Relaxed point defects in Mg3ZnO4 (Cm)

Each is one defect in a periodic cell, named by the atoms that it adds and removes. Nearby atoms may have rearranged, and its site needn't be the most stable one. Unless it was free, the lattice is the bulk crystal's, which may come from another functional.

One interstitial Ag atom (AgMg27O36Zn9, charge +1), relaxed in r2SCAN:
73
Lattice="0 -9.8231 0 8.9291 0 4.9205 -8.5551 -4.9115 4.9702" pbc="T T T"
Mg 0.244 -3.288 0.246
O -0.018 -8.201 1.066
O -0.046 -5.016 1.088
O -0.06 -1.565 1.103
O 2.334 -3.301 1.395
Zn 1.72 -8.201 2.036
Zn 1.649 -5.07 2.085
Zn 1.663 -1.531 2.067
Mg 4.064 -3.333 2.376
Mg -1.416 -11.464 2.504
Mg -1.341 -8.201 2.509
Mg -1.417 -4.934 2.461
O 4.514 -8.206 3.514
O 4.495 -4.874 3.497
O -1.316 -3.297 3.542
O 4.534 -1.737 3.484
O -1.363 -9.835 3.623
O -1.375 -6.555 3.595
O -4.671 -9.931 3.816
O -4.766 -6.479 3.753
O 7.13 -0.02 3.932
O 1.281 -8.21 3.963
O 1.336 -4.952 4.008
O -4.422 -3.315 4.017
O 1.366 -1.655 3.987
O 7.371 -3.277 4.069
Mg 6.256 -4.869 4.445
Mg 0.397 -9.861 4.547
Mg 6.226 -8.188 4.471
Mg -5.506 -4.84 4.532
Mg 0.411 -3.296 4.472
Mg 6.276 -1.686 4.545
Mg -5.434 -11.567 4.564
Mg -5.338 -8.215 4.561
Mg 0.371 -6.573 4.572
Mg -3.007 -6.469 4.641
Mg -2.908 -9.862 4.814
Mg 3.06 -8.216 4.83
Mg 3.101 -4.925 4.892
Mg -2.678 -3.29 4.948
Mg 3.127 -1.679 4.884
O -3.511 -8.173 5.602
O 3.189 -9.847 5.893
O 3.119 -6.587 5.893
O -2.735 -11.429 5.982
O -2.733 -4.992 5.966
O 3.077 -3.297 5.998
O 5.884 -8.192 6.414
O 5.812 -4.906 6.37
O -0.057 -3.285 6.384
O 5.815 -1.686 6.426
O -5.807 -11.496 6.482
O 0.257 -9.977 6.497
O -5.814 -4.916 6.462
O 0.175 -6.57 6.551
Zn 4.862 -6.564 6.802
Zn 4.907 -9.83 6.868
Ag -2.01 -7.338 6.877
Zn -0.982 -11.441 6.958
Zn -0.932 -4.904 6.994
Zn 4.816 -3.305 6.992
Mg -4.074 -11.466 7.43
Mg -4.084 -4.939 7.422
Mg 1.661 -3.293 7.365
Mg 2.082 -9.993 7.478
Zn 0.035 -8.387 7.497
Mg 2.014 -6.495 7.496
O 1.789 -11.578 8.545
O 1.788 -8.249 8.476
O 1.722 -4.864 8.514
O -1.413 -11.456 8.883
Mg 0.329 -11.502 9.835
Mg 0.313 -14.725 9.852

One interstitial Ag atom (AgMg27O36Zn9, charge +3), relaxed in r2SCAN:
73
Lattice="0 -9.8231 0 8.9291 0 4.9205 -8.5551 -4.9115 4.9702" pbc="T T T"
O -0.33 -4.899 0.836
O -0.257 -8.244 0.903
O 0.049 -1.646 1.08
O 2.674 -9.801 1.499
O 2.63 -3.311 1.457
O 2.405 -6.528 1.602
Zn 1.503 -8.339 1.831
Zn 1.452 -4.752 1.853
Zn 1.755 -1.643 2.083
Mg -1.471 -8.265 2.448
Mg -1.317 -11.399 2.478
Mg 4.403 -9.821 2.509
Zn -3.563 -6.531 2.476
Mg 4.322 -3.371 2.484
Mg -1.243 -4.82 2.63
O -1.676 -6.596 3.486
O 4.433 -1.702 3.527
O -1.262 -9.773 3.6
Ag 2.672 -6.515 3.638
O 4.249 -5.108 3.577
O 0.651 -4.92 3.598
O -1.467 -3.153 3.586
O 4.705 -8.261 3.664
O 1.206 -7.977 3.779
O 1.341 -11.443 4.008
O -4.528 -13.068 4.119
O -4.474 -9.84 4.095
O -4.511 -6.551 4.108
Mg 6.171 -1.662 4.445
Mg 0.498 -9.753 4.518
Mg -5.451 -8.186 4.522
Mg 0.05 -6.524 4.472
Mg -5.45 -4.918 4.542
Mg 0.318 -3.228 4.486
Mg 6.498 -8.321 4.585
Mg -5.431 -11.44 4.676
Mg 6.757 -4.878 4.798
Mg 3.082 -1.66 4.937
Mg -2.774 -13.086 5.005
Mg -2.691 -9.828 4.968
Mg -2.829 -6.578 5.144
Mg 3.841 -8.267 5.39
Mg 3.879 -4.839 5.491
O 2.939 -6.542 5.689
O -2.616 -11.447 6.031
O 3.138 -9.888 6.076
O -2.804 -8.258 6.114
O -2.769 -4.887 6.078
O 3.217 -3.195 6.126
O 5.908 -11.41 6.402
O 0.063 -9.762 6.426
O 5.651 -8.212 6.408
O -0.127 -6.563 6.373
O 5.67 -4.871 6.423
O 0.069 -3.307 6.432
Zn -0.784 -11.446 6.834
Zn -1.033 -8.212 6.996
Zn -1.006 -4.884 6.98
Zn 4.827 -10.003 7.142
Zn 4.943 -3.064 7.199
Mg 1.631 -6.553 7.268
Mg 1.748 -9.823 7.437
Mg 1.779 -3.274 7.43
Mg -3.28 -11.526 7.791
O 1.798 -8.14 8.427
O 1.812 -4.962 8.425
O 1.805 -11.457 8.555
O -1.482 -11.47 8.811
O -1.398 -8.156 8.904
O -1.325 -5.037 8.892
Mg 0.33 -11.508 9.766
Mg 0.378 -8.074 9.764
Mg 0.398 -5.029 9.773

One interstitial Ag atom (AgMg27O36Zn9, charge -1), loosely relaxed in r2SCAN:
73
Lattice="0 -9.8231 0 8.9291 0 4.9205 -8.5551 -4.9115 4.9702" pbc="T T T"
O -0.726 -8.145 0.636
O -0.721 -4.961 0.637
O 0.003 -1.638 1.068
O 2.793 -9.837 1.595
O 2.785 -3.25 1.594
Ag 0.587 -6.563 1.74
Zn 1.754 -1.628 2.069
Mg -1.548 -8.183 2.427
Zn 2.341 -8.104 2.414
Zn 2.297 -4.983 2.393
Mg -1.54 -4.922 2.428
Mg -1.316 -11.463 2.53
Mg 4.546 -3.249 2.531
Mg 4.555 -0.033 2.532
O -1.318 -9.773 3.551
O 4.523 -8.247 3.635
O -1.369 -6.553 3.576
O 4.533 -4.851 3.642
O -1.319 -3.331 3.551
O 4.465 -1.641 3.62
O -4.545 -13.092 4.038
O 1.27 -11.459 3.995
O -4.544 -9.825 4.042
O -4.516 -6.547 4.139
O 1.509 -8.217 4.222
O 1.506 -4.876 4.221
Mg 0.418 -9.771 4.518
Mg 0.495 -6.547 4.506
Mg 0.416 -3.324 4.52
Mg 6.17 -1.64 4.547
Mg -5.462 -8.195 4.631
Mg 6.317 -8.248 4.601
Mg -5.462 -4.9 4.63
Mg 6.323 -4.848 4.605
Mg -5.482 -11.458 4.655
Mg 3.022 -11.461 4.924
Mg -2.769 -9.813 4.9
Mg -2.771 -3.289 4.898
Mg 8.824 -3.265 4.869
Mg 8.818 -0.017 4.864
Mg -2.735 -6.552 4.979
Mg 3.258 -8.199 5.131
Mg 3.255 -4.899 5.122
O -2.585 -11.464 5.867
O -2.732 -8.205 6.014
O -2.73 -4.899 6.011
O 3.108 -9.898 6.077
O 3.08 -6.547 6.148
O 3.106 -3.204 6.075
O -0.013 -6.548 6.415
O 5.887 -11.461 6.49
O 0.052 -9.79 6.459
O 5.597 -8.199 6.472
O 5.604 -4.898 6.477
O 0.051 -3.308 6.462
O -5.244 -11.449 6.572
Zn -0.892 -11.46 6.757
Zn -0.979 -8.177 6.956
Zn -0.978 -4.92 6.957
Zn 4.807 -9.909 7.058
Zn 4.766 -6.546 7.143
Zn 4.807 -3.191 7.052
Mg 1.753 -9.804 7.456
Mg 1.66 -6.55 7.461
Mg 1.753 -3.295 7.456
Mg -3.597 -11.456 7.612
O 1.737 -11.462 8.507
O -1.742 -11.461 8.592
O 1.755 -8.18 8.565
O 1.753 -4.92 8.566
O -1.462 -8.091 8.84
O -1.472 -5.006 8.838
Mg 0.019 -11.462 9.407

One interstitial Ag atom (AgMg27O36Zn9, atomic moments summing to 0.7 μB), loosely relaxed in r2SCAN:
73
Lattice="0 -9.8231 0 8.9291 0 4.9205 -8.5551 -4.9115 4.9702" pbc="T T T"
O -0.66 -8.126 0.684
O -0.652 -4.977 0.687
O -0.005 -1.637 1.066
O 2.808 -3.231 1.575
O 2.817 -0.04 1.575
Ag 0.687 -6.562 1.772
Zn 1.742 -1.63 2.056
Mg -1.554 -8.188 2.429
Mg -1.546 -4.913 2.43
Mg -1.326 -11.461 2.527
Zn 2.434 -8.194 2.464
Zn 2.412 -4.905 2.45
O -1.316 -9.775 3.552
O 4.473 -8.248 3.604
O -1.324 -6.551 3.552
O 4.478 -4.85 3.606
O -1.316 -3.324 3.552
O 4.486 -1.64 3.633
O -4.537 -13.096 4.037
O 1.284 -11.46 3.983
O -4.536 -9.821 4.042
O -4.494 -6.547 4.108
O 1.476 -8.198 4.167
O 1.473 -4.898 4.163
Mg 0.416 -9.783 4.518
Mg 0.415 -3.314 4.519
Mg -5.458 -11.459 4.621
Mg -5.45 -8.185 4.608
Mg 6.298 -8.243 4.599
Mg 0.468 -6.549 4.553
Mg -5.45 -4.909 4.608
Mg 6.3 -4.853 4.599
Mg 6.19 -1.638 4.563
Mg 3.03 -11.461 4.924
Mg -2.761 -9.807 4.896
Mg -2.763 -3.295 4.894
Mg 8.832 -3.27 4.877
Mg 8.826 -0.009 4.873
Mg -2.713 -6.551 4.953
Mg 3.229 -8.201 5.135
Mg 3.225 -4.896 5.126
O -2.654 -11.463 5.882
O -2.71 -8.195 6.003
O -2.708 -4.907 6.001
O 3.088 -9.892 6.075
O 3.052 -6.546 6.133
O 3.086 -3.209 6.073
O -0.015 -6.552 6.444
O 5.872 -11.458 6.496
O 0.037 -9.807 6.458
O 5.596 -8.194 6.456
O 5.605 -4.894 6.457
O 0.036 -3.294 6.46
O -5.389 -11.459 6.573
Zn -0.938 -11.462 6.761
Zn -0.973 -8.189 6.972
Zn -0.972 -4.915 6.969
Zn 4.798 -3.193 7.045
Zn 4.798 -9.902 7.052
Zn 4.754 -6.54 7.11
Mg 1.739 -13.109 7.464
Mg 1.738 -9.814 7.464
Mg -3.974 -8.129 7.489
Mg 1.659 -6.55 7.482
Mg -3.966 -4.974 7.49
Mg -3.647 -11.459 7.602
O 1.732 -11.462 8.539
O -1.764 -11.46 8.612
O 1.755 -8.187 8.567
O 1.753 -4.914 8.569
O -1.464 -8.113 8.86
O -1.472 -4.983 8.854
Mg 0.01 -11.461 9.43

One interstitial Ag atom (AgMg27O36Zn9, charge +2, atomic moments summing to 0.9 μB), relaxed in r2SCAN:
73
Lattice="0 -9.8231 0 8.9291 0 4.9205 -8.5551 -4.9115 4.9702" pbc="T T T"
O -0.351 -4.886 0.83
O -0.274 -8.24 0.901
O 0.051 -1.658 1.086
O 2.664 -9.802 1.499
O 2.345 -6.525 1.482
O 2.669 -3.32 1.502
Zn 1.464 -4.773 1.837
Zn 1.519 -8.3 1.875
Zn 1.765 -1.652 2.087
Zn -3.623 -6.543 2.448
Mg -1.332 -11.421 2.469
Mg 4.393 -9.8 2.507
Mg -1.45 -8.267 2.472
Mg 4.388 -3.362 2.52
Mg -1.272 -4.841 2.6
O -1.675 -6.599 3.492
O 4.433 -1.667 3.532
O -1.323 -9.816 3.592
Ag 2.693 -6.453 3.64
O 0.665 -4.936 3.591
O -1.465 -3.174 3.58
O 4.715 -8.251 3.664
O 4.565 -4.984 3.677
O 1.114 -8.065 3.781
O 1.331 -11.461 4.011
O -4.527 -13.066 4.116
O -4.491 -9.844 4.086
O -4.53 -6.552 4.113
Mg 6.168 -1.647 4.445
Mg 0.447 -9.78 4.495
Mg 0.078 -6.555 4.462
Mg -5.457 -4.908 4.549
Mg 0.317 -3.251 4.474
Mg -5.474 -11.446 4.628
Mg 6.519 -8.313 4.604
Mg -5.456 -8.195 4.552
Mg 6.617 -4.867 4.699
Mg 3.076 -1.651 4.939
Mg -2.773 -13.084 5.003
Mg -2.72 -9.837 4.975
Mg -2.835 -6.566 5.116
Mg 3.813 -8.246 5.373
Mg 3.896 -4.842 5.499
O 3.026 -6.532 5.834
O -2.614 -11.454 6.037
O 3.146 -9.882 6.077
O -2.791 -8.239 6.088
O -2.774 -4.888 6.078
O 3.212 -3.195 6.121
O 0.049 -9.771 6.414
O 5.66 -8.222 6.414
O -0.093 -6.561 6.375
O 0.055 -3.326 6.414
O 5.898 -1.6 6.396
O 5.698 -4.864 6.457
Zn -0.779 -11.459 6.857
Zn -1.022 -8.203 6.977
Zn -1.003 -4.908 6.979
Zn 4.843 -9.985 7.133
Zn 4.943 -3.084 7.195
Mg 1.668 -6.552 7.293
Mg 1.737 -9.81 7.42
Mg 1.76 -3.288 7.411
Mg -3.282 -11.505 7.804
O 1.801 -4.951 8.447
O 1.77 -11.461 8.496
O 1.792 -8.15 8.455
O -1.456 -11.489 8.804
O -1.395 -8.127 8.883
O -1.318 -5.033 8.894
Mg 0.342 -11.488 9.783
Mg 0.35 -8.089 9.766
Mg 0.398 -5.02 9.798

One interstitial Fe atom (FeMg27O36Zn9, charge +4, atomic moments summing to 3.9 μB), relaxed in r2SCAN:
73
Lattice="0 -9.8231 0 8.9291 0 4.9205 -8.5551 -4.9115 4.9702" pbc="T T T"
O -0.149 -8.199 0.955
O -0.145 -4.925 0.956
O 0.028 -1.651 1.045
O 2.681 -9.818 1.48
O 2.682 -3.307 1.481
Zn 1.543 -8.358 1.869
O 2.747 -6.564 1.877
Zn 1.549 -4.771 1.867
Zn 1.734 -1.651 2.035
Mg -1.487 -8.282 2.38
Zn -3.623 -6.563 2.431
Mg -1.486 -4.845 2.38
Mg 4.371 -9.811 2.504
Mg 4.373 -3.309 2.504
Mg -1.254 -1.652 2.524
O -1.633 -6.563 3.426
O -1.255 -9.779 3.561
O 4.407 -8.086 3.623
O 4.42 -5.026 3.621
O -1.253 -3.349 3.562
O 4.464 -1.648 3.572
Fe 2.589 -6.566 3.732
O 1.319 -7.988 3.835
O 1.326 -5.143 3.835
O 7.152 -3.265 3.951
O 1.34 -1.651 3.972
O 7.146 -0.027 3.951
O -4.48 -13.099 4.098
O -4.481 -9.846 4.098
O -4.501 -6.56 4.084
Mg 0.483 -9.791 4.513
Mg -5.457 -8.192 4.524
Mg 6.305 -8.216 4.457
Mg 0.033 -6.563 4.469
Mg -5.458 -4.93 4.524
Mg 6.309 -4.899 4.456
Mg 0.486 -3.335 4.514
Mg 6.206 -1.648 4.497
Mg -5.403 -11.473 4.662
Mg -2.68 -9.799 4.926
Mg -2.679 -3.323 4.926
Mg 3.068 -1.651 4.928
Mg -2.816 -6.56 5.125
Mg 3.754 -8.309 5.444
Mg 3.758 -4.817 5.439
O 2.857 -6.563 5.575
O -2.616 -11.472 5.906
O 3.138 -9.94 6.125
O -2.78 -8.244 6.095
O -2.78 -4.877 6.097
O 3.138 -3.189 6.122
O 5.61 -8.218 6.346
O 5.612 -4.908 6.345
O 0.05 -9.795 6.422
O -0.155 -6.56 6.364
O 0.052 -3.325 6.421
O 5.944 -1.653 6.466
Zn -0.856 -11.473 6.837
Zn -1.021 -8.232 7.005
Zn -1.02 -4.886 7.004
Zn 4.854 -10.047 7.15
Zn 4.852 -3.084 7.15
Mg 1.58 -6.56 7.298
Mg 1.727 -13.085 7.465
Mg -3.653 -11.468 7.467
Mg 1.726 -9.862 7.466
O 1.787 -8.156 8.426
O 1.784 -4.966 8.429
O 1.805 -11.473 8.623
O -1.492 -11.471 8.769
Mg 0.254 -11.473 9.764
Mg 0.356 -8.137 9.785
Mg 0.351 -4.987 9.785

One interstitial Fe atom (FeMg27O36Zn9, atomic moments summing to 2 μB), loosely relaxed in r2SCAN:
73
Lattice="0 -9.8231 0 8.9291 0 4.9205 -8.5551 -4.9115 4.9702" pbc="T T T"
O -0.319 -8.351 0.822
O -0.091 -4.9 1.074
O -0.01 -1.642 1.077
Zn 1.432 -8.802 1.538
O 2.678 -3.329 1.503
Zn 1.613 -4.853 2.119
Zn 1.719 -1.742 2.091
Mg -1.374 -11.411 2.496
Mg 4.434 -9.814 2.482
Mg -1.411 -8.151 2.485
Mg -1.408 -4.866 2.531
Mg 4.4 -3.299 2.479
Mg 4.669 -6.515 2.578
Fe 2.098 -7.165 2.836
O -1.288 -9.767 3.591
O 4.605 -8.207 3.611
O -1.373 -6.519 3.596
O 4.553 -4.865 3.642
O -1.326 -3.219 3.601
O 4.433 -1.656 3.557
O -4.5 -13.084 4.019
O 1.325 -11.383 4.013
O -4.447 -9.812 4.014
O -4.455 -6.605 3.991
O 7.145 -6.514 3.976
O 7.186 -3.248 3.997
O 1.329 -4.775 4.112
O 1.363 -8.051 4.293
Mg -5.37 -4.969 4.441
Mg 6.141 -1.678 4.496
Mg -5.395 -11.427 4.569
Mg 0.424 -9.732 4.575
Mg -5.426 -8.2 4.556
Mg 6.344 -8.22 4.557
Mg 0.317 -6.41 4.59
Mg 6.269 -4.871 4.574
Mg 0.372 -3.167 4.593
Mg -2.753 -13.065 4.945
Mg 3.069 -11.43 4.948
Mg 8.892 -6.555 4.933
Mg -2.71 -9.798 4.958
Mg 3.24 -8.149 5.042
Mg -2.765 -6.555 4.972
Mg 3.112 -4.865 4.972
O -2.663 -11.439 6.023
O -2.772 -4.887 5.997
O 3.102 -9.819 6.06
O -2.751 -8.18 6.065
O 3.143 -6.487 6.073
O 3.088 -3.22 6.06
O -5.751 -5.185 6.332
O 5.833 -11.436 6.439
O 5.785 -8.174 6.443
O -0.008 -13.067 6.513
O -5.589 -11.217 6.489
O 0.001 -9.789 6.491
O -0.047 -6.507 6.504
O 5.818 -4.859 6.482
Zn -0.955 -11.419 7.03
Zn 4.85 -9.819 7.015
Zn -1.005 -8.163 7.034
Zn 4.882 -6.516 7.004
Zn -1.047 -4.869 6.954
Zn 4.834 -3.226 7.003
Mg 1.719 -6.564 7.397
Mg 1.722 -13.085 7.47
Mg 1.723 -9.817 7.457
O 1.778 -8.175 8.526
O 1.775 -4.932 8.513
O 1.782 -11.449 8.578
O -1.505 -5 8.847
Mg 0.217 -5.094 9.675
Mg 0.369 -8.192 9.883

One interstitial Fe atom (FeMg27O36Zn9, charge +1, atomic moments summing to 2.9 μB), relaxed in r2SCAN:
73
Lattice="0 -9.8231 0 8.9291 0 4.9205 -8.5551 -4.9115 4.9702" pbc="T T T"
Mg 0.023 -3.283 0.018
O -0.37 -8.29 0.831
O -0.015 -4.95 1.082
O -0.019 -1.621 1.07
Zn 1.331 -8.731 1.515
O 2.686 -3.299 1.488
Zn 1.708 -4.88 2.089
Zn 1.703 -1.721 2.081
Mg -1.541 -8.165 2.444
Mg -1.362 -11.433 2.504
Mg 4.402 -9.786 2.473
Mg -1.353 -4.891 2.533
Mg 4.401 -3.243 2.468
Fe 2.393 -7.345 2.941
O -1.278 -9.75 3.557
O 4.43 -8.093 3.572
O -1.324 -6.569 3.577
O 4.533 -4.809 3.638
O -1.312 -3.247 3.593
O 4.427 -1.611 3.557
O 7.041 -6.495 3.897
O 6.994 -0.033 3.869
O -4.52 -13.087 4.009
O 1.317 -11.416 4.007
O -4.44 -9.813 4.04
O -4.435 -6.58 4.017
O 1.313 -4.854 4.037
O 7.207 -3.233 4.019
O 1.487 -8.12 4.319
Mg -5.41 -8.186 4.544
Mg 6.241 -8.186 4.504
Mg -5.395 -4.961 4.475
Mg 6.139 -1.663 4.496
Mg -5.399 -11.431 4.573
Mg 0.431 -9.762 4.569
Mg 0.36 -6.492 4.6
Mg 6.241 -4.824 4.578
Mg 0.387 -3.222 4.571
Mg -2.76 -13.072 4.911
Mg 3.058 -11.45 4.946
Mg -2.685 -9.781 4.943
Mg 8.805 -6.535 4.854
Mg -2.725 -6.545 4.979
Mg 3.083 -4.863 4.958
Mg 3.351 -8.188 5.266
O -2.617 -11.437 5.968
O -2.794 -4.871 6.003
O 3.101 -9.894 6.118
O -2.738 -8.177 6.07
O 3.114 -6.452 6.102
O 3.089 -3.24 6.052
O 5.637 -8.178 6.376
O -5.826 -5.087 6.373
O 5.851 -1.634 6.442
O 0.022 -13.098 6.499
O -5.541 -11.266 6.52
O 0.007 -9.783 6.485
O -0.058 -6.512 6.499
O 5.86 -4.865 6.49
Zn -1.057 -4.869 6.941
Zn -0.907 -11.444 6.959
Zn 4.858 -6.452 7.034
Zn 4.835 -3.241 7
Zn 4.845 -9.9 7.054
Zn -1.004 -8.17 7.054
Mg 1.687 -6.543 7.431
Mg 1.742 -13.095 7.476
Mg -3.738 -11.311 7.524
Mg 1.709 -9.829 7.482
O 1.788 -8.174 8.526
O 1.747 -4.921 8.548
O 1.762 -11.463 8.598
Mg 0.167 -5.066 9.677

One interstitial Fe atom (FeMg27O36Zn9, charge +3, atomic moments summing to 4.8 μB), loosely relaxed in r2SCAN:
73
Lattice="0 -9.8231 0 8.9291 0 4.9205 -8.5551 -4.9115 4.9702" pbc="T T T"
Mg 0.01 -9.784 0.04
Mg 0.033 -3.331 0.054
O -0.102 -8.004 1.105
O -0.039 -5.126 1.142
O -0.02 -1.641 1.079
O 2.555 -6.559 1.626
Zn 1.709 -1.635 2.045
Fe 0.567 -6.613 2.195
Zn 2.298 -4.691 2.343
Zn 2.422 -8.423 2.364
Mg -1.602 -8.273 2.449
Mg -1.389 -11.458 2.507
Mg -1.552 -4.833 2.463
O -1.086 -6.562 3.447
O 4.343 -8.243 3.468
O 4.341 -4.859 3.485
O -1.334 -9.808 3.563
O -1.328 -3.28 3.567
O 4.598 -1.651 3.613
O 6.907 -6.544 3.833
O 1.339 -8.079 3.926
O -4.515 -13.072 4.035
O 1.353 -11.447 3.964
O -4.512 -9.849 4.036
O 7.178 -9.77 4.032
O -4.371 -6.552 3.978
O 1.336 -4.969 3.979
O 7.202 -3.341 4.048
Mg 0.398 -9.804 4.499
Mg -5.375 -8.167 4.497
Mg 6.102 -8.221 4.472
Mg -5.374 -4.935 4.496
Mg 6.095 -4.873 4.479
Mg 0.396 -3.261 4.517
Mg -5.5 -11.459 4.568
Mg 6.316 -1.647 4.574
Mg 0.494 -6.53 4.817
Mg -2.749 -9.83 4.924
Mg -2.628 -6.555 4.918
Mg -2.75 -3.27 4.92
Mg 3.112 -1.634 4.907
Mg 3.108 -8.188 5.036
Mg 3.093 -4.888 5.03
O -2.781 -11.462 5.986
O 3.054 -9.84 6.009
O -2.66 -8.182 5.992
O 2.952 -6.54 6.044
O -2.644 -4.922 5.98
O 3.065 -3.243 6.021
O -0.003 -13.085 6.445
O -0.005 -9.82 6.428
O 5.657 -8.187 6.375
O -5.728 -8.072 6.425
O -5.691 -5.056 6.425
O 5.696 -4.9 6.394
O 5.823 -11.452 6.471
O -0.064 -6.55 6.615
Zn -1.013 -11.452 6.874
Zn 4.766 -9.889 7.016
Zn 4.738 -6.534 6.965
Zn 4.783 -3.204 7.017
Zn -0.982 -8.238 7.073
Zn -0.973 -4.854 7.067
Mg 1.716 -13.095 7.431
Mg 1.709 -9.824 7.423
Mg -3.99 -8.085 7.404
Mg -3.95 -5.043 7.405
Mg -3.987 -11.449 7.473
Mg 1.664 -6.549 7.555
O 1.717 -11.457 8.517
O 1.785 -8.218 8.568
O 1.781 -4.883 8.573
Mg 0.13 -11.455 9.571

One interstitial Fe atom (FeMg60O80Zn20, charge +2, atomic moments summing to 3.9 μB), relaxed in r2SCAN:
161
Lattice="-0.374 -8.1859 -9.8906 0.374 -8.1859 9.8906 -11.6561 -6.5487 0.0331" pbc="T T T"
O -6.246 -11.459 -8.796
O -3.483 -9.823 -8.364
Zn -10.046 -13.402 -7.76
Zn -4.475 -11.461 -7.832
Mg -7.594 -11.457 -7.384
Mg -1.763 -9.845 -7.387
O -7.567 -13.122 -6.346
O -1.694 -11.467 -6.299
O -7.563 -9.795 -6.343
O -1.698 -8.202 -6.297
O -10.669 -16.364 -5.859
O -10.671 -13.059 -5.902
O -4.888 -11.456 -5.9
O -4.856 -8.175 -5.889
Mg -5.808 -13.106 -5.389
Mg -5.81 -9.811 -5.383
Mg -11.619 -18.012 -5.324
Mg -11.628 -14.747 -5.316
Mg -11.448 -11.459 -4.988
Mg -3.13 -11.46 -4.963
Mg -8.915 -16.389 -4.926
Mg -8.89 -13.122 -4.902
Mg -8.889 -9.798 -4.902
Mg -3.113 -8.202 -4.933
O -3.145 -13.097 -3.884
O -9.069 -11.459 -3.87
O -3.13 -9.835 -3.86
O -3.084 -6.545 -3.88
O -8.933 -18.017 -3.837
O -8.969 -14.749 -3.845
O -8.956 -8.17 -3.843
O -6.285 -13.083 -3.48
O -6.277 -9.834 -3.474
O -6.224 -16.385 -3.42
O -0.392 -11.46 -3.433
O -0.39 -8.189 -3.432
O -6.196 -6.535 -3.416
O -0.408 -4.916 -3.245
Zn -7.199 -14.748 -2.889
Zn -1.397 -13.092 -2.928
Zn -7.246 -11.457 -2.88
Zn -1.385 -9.834 -2.876
Zn -7.188 -8.166 -2.884
Zn -1.391 -6.595 -2.819
Zn -1.379 -3.233 -2.811
Mg -4.499 -16.377 -2.456
Mg -4.544 -13.093 -2.5
Mg -4.54 -9.828 -2.489
Mg -4.465 -6.542 -2.451
Mg -10.312 -18.012 -2.445
Mg -10.324 -14.749 -2.412
Mg -10.312 -8.174 -2.409
Mg -10.295 -11.462 -2.302
O -4.449 -14.72 -1.401
O -4.479 -11.463 -1.401
O -4.414 -8.204 -1.393
O -4.403 -4.91 -1.36
O -10.243 -19.646 -1.346
O -10.248 -16.395 -1.325
O -10.255 -13.132 -1.301
O -10.248 -9.791 -1.299
O -7.56 -14.714 -0.958
O -1.786 -13.09 -0.969
O -7.618 -11.461 -0.955
O -7.546 -8.206 -0.955
O -7.587 -18.02 -0.904
O -1.732 -16.343 -0.914
O -1.738 -9.854 -0.921
O -1.762 -6.572 -0.897
O -1.752 -3.255 -0.891
Mg -8.487 -16.344 -0.453
Mg -2.739 -14.724 -0.454
Mg -2.759 -11.462 -0.46
Mg -8.478 -6.577 -0.45
Mg -8.538 -19.647 -0.376
Mg -8.519 -13.109 -0.385
Mg -8.511 -9.81 -0.381
Mg -2.705 -8.215 -0.411
Mg -2.685 -4.911 -0.394
Mg -0.045 -13.093 -0.131
Mg -11.642 -22.905 0.038
Mg -5.822 -18.014 -0.002
Mg -11.653 -16.386 0.032
Mg -5.827 -14.726 -0.016
Mg -5.864 -11.46 -0.017
Mg -5.807 -8.196 -0.016
Mg -0.011 -6.567 0.022
Mg -5.81 -4.91 0.005
Mg -0.003 -3.256 0.025
O -5.8 -16.364 1.062
O -5.855 -13.092 1.076
O -5.854 -9.829 1.078
O -0.001 -8.218 1.104
O -5.788 -6.561 1.063
O -0.016 -4.912 1.085
O -0.001 -1.605 1.107
O -11.604 -21.221 1.187
O -11.603 -18.065 1.188
O -8.808 -16.199 1.487
O -3.126 -14.722 1.486
O -8.924 -13.068 1.537
O -3.131 -11.458 1.481
O -8.923 -9.851 1.541
O -3.103 -8.212 1.516
O -8.809 -6.714 1.486
O -3.113 -4.904 1.528
O -9.081 -19.64 1.631
Zn -4.125 -13.085 2.045
Zn -9.687 -17.692 2.125
Zn -4.087 -16.38 2.062
Zn -9.926 -14.647 2.103
Zn -9.932 -11.46 2.098
Zn -4.126 -9.816 2.067
Zn -9.922 -8.268 2.106
Zn -4.058 -6.56 2.056
Fe -11.026 -19.645 2.467
Mg -7.103 -16.298 2.509
Mg -1.469 -14.825 2.481
Mg -7.207 -13.08 2.509
Mg -1.474 -11.364 2.477
Mg -7.202 -9.845 2.515
Mg -1.389 -8.174 2.499
Mg -7.097 -6.62 2.502
Mg -1.387 -4.91 2.498
O -1.101 -13.095 3.523
O -7.102 -14.696 3.615
O -7.115 -11.467 3.61
O -1.308 -9.809 3.596
O -7.125 -8.219 3.61
O -1.319 -6.547 3.586
O -10.292 -18.047 3.989
O -10.282 -14.74 4.034
O -4.376 -13.087 4.001
O -10.293 -11.461 4.039
O -4.444 -9.837 4.012
O -4.498 -6.563 3.992
Mg -5.384 -11.473 4.549
Mg -11.242 -16.359 4.577
Mg -5.374 -14.697 4.557
Mg -11.244 -13.096 4.565
Mg -5.404 -8.216 4.554
Mg -2.642 -13.093 4.946
Mg -2.745 -6.554 4.936
Mg -8.526 -14.715 4.967
Mg -8.536 -11.464 4.965
Mg -2.714 -9.811 4.967
O -2.695 -11.465 6.024
O -2.733 -8.178 6.043
O -8.546 -13.093 6.062
O -5.812 -11.464 6.474
O -0.003 -9.823 6.463
O -0.012 -6.541 6.458
Zn -6.804 -13.082 7.041
Zn -6.818 -9.846 7.028
Zn -0.988 -8.174 7.02
Mg -9.931 -13.095 7.447
Mg -4.086 -11.464 7.44
O -4.037 -9.822 8.527
O -9.866 -14.712 8.567
O -7.205 -13.087 8.994
Mg -2.322 -9.801 9.492
